Relaxed point defects in W3Ni4Pd4 (C2/m)

Each is one defect in a periodic cell, named by the atoms that it adds and removes. Nearby atoms may have rearranged, and its site needn't be the most stable one. Unless it was free, the lattice is the bulk crystal's, which may come from another functional.

One Ni vacancy (Ni23Pd24W18), relaxed in r2SCAN:
65
Lattice="-8.4818 -3.7431 -0.1544 2.3807 -3.7431 -9.225 4.2409 -9.3577 0.0772" pbc="T T T"
W -1.919 -9.292 -9.226
W 2.373 -7.497 -9.218
W -1.921 -5.679 -9.23
Ni -4.424 -9.374 -8.613
Ni -0.187 -14.955 -8.541
Ni -0.146 -11.209 -8.494
Ni -0.154 -7.49 -8.463
Ni 4.086 -13.115 -8.422
Ni 4.105 -9.361 -8.419
Ni -2.637 -14.969 -7.773
Ni -2.625 -11.233 -7.759
Ni 1.613 -13.089 -7.686
Ni 1.633 -9.366 -7.675
Ni 1.612 -5.619 -7.692
W -5.131 -7.483 -7.013
W -0.89 -13.106 -6.878
W -0.844 -9.366 -6.853
W -0.848 -5.607 -6.861
W 3.347 -11.236 -6.79
W 3.371 -7.475 -6.793
Pd -3.394 -9.276 -6.266
Pd -3.4 -5.689 -6.272
Pd -3.432 -13.106 -6.151
Pd 0.801 -11.233 -6.064
Pd 0.827 -7.484 -6.065
Pd 0.828 -3.744 -6.082
Pd -1.738 -7.482 -5.174
Pd -5.97 -5.622 -5.246
Pd -1.763 -3.766 -5.167
Pd -1.77 -11.212 -5.149
Pd 2.491 -9.359 -5.069
Pd 2.519 -5.602 -5.089
Pd -0.109 -13.11 -4.153
Pd -4.34 -11.213 -4.229
Pd -4.322 -7.477 -4.239
Pd 4.136 -11.242 -4.083
Pd -0.107 -9.359 -4.12
Pd -0.087 -5.614 -4.137
Pd -2.671 -13.107 -3.23
Pd -2.67 -9.337 -3.197
Pd -2.663 -5.606 -3.224
Pd 1.589 -3.731 -3.15
Pd 1.57 -11.249 -3.146
Pd 1.574 -7.495 -3.128
W -5.216 -9.346 -2.514
W -5.203 -5.614 -2.482
W -0.973 -11.241 -2.401
W 3.26 -9.366 -2.37
W -0.978 -7.476 -2.419
W -0.971 -3.744 -2.428
Ni -3.501 -11.228 -1.633
Ni -3.503 -7.426 -1.583
Ni -3.509 -3.746 -1.589
Ni 0.734 -1.882 -1.554
Ni 0.742 -9.411 -1.505
Ni 0.76 -5.604 -1.537
Ni -5.973 -7.488 -0.869
Ni -1.723 -9.345 -0.787
Ni -1.742 -5.601 -0.787
Ni -6.001 -3.747 -0.848
Ni -1.751 -1.89 -0.795
Ni 2.51 -7.486 -0.722
W -4.246 -9.344 -0.086
W 0.003 -7.484 -0.009
W 4.219 -9.362 0.057
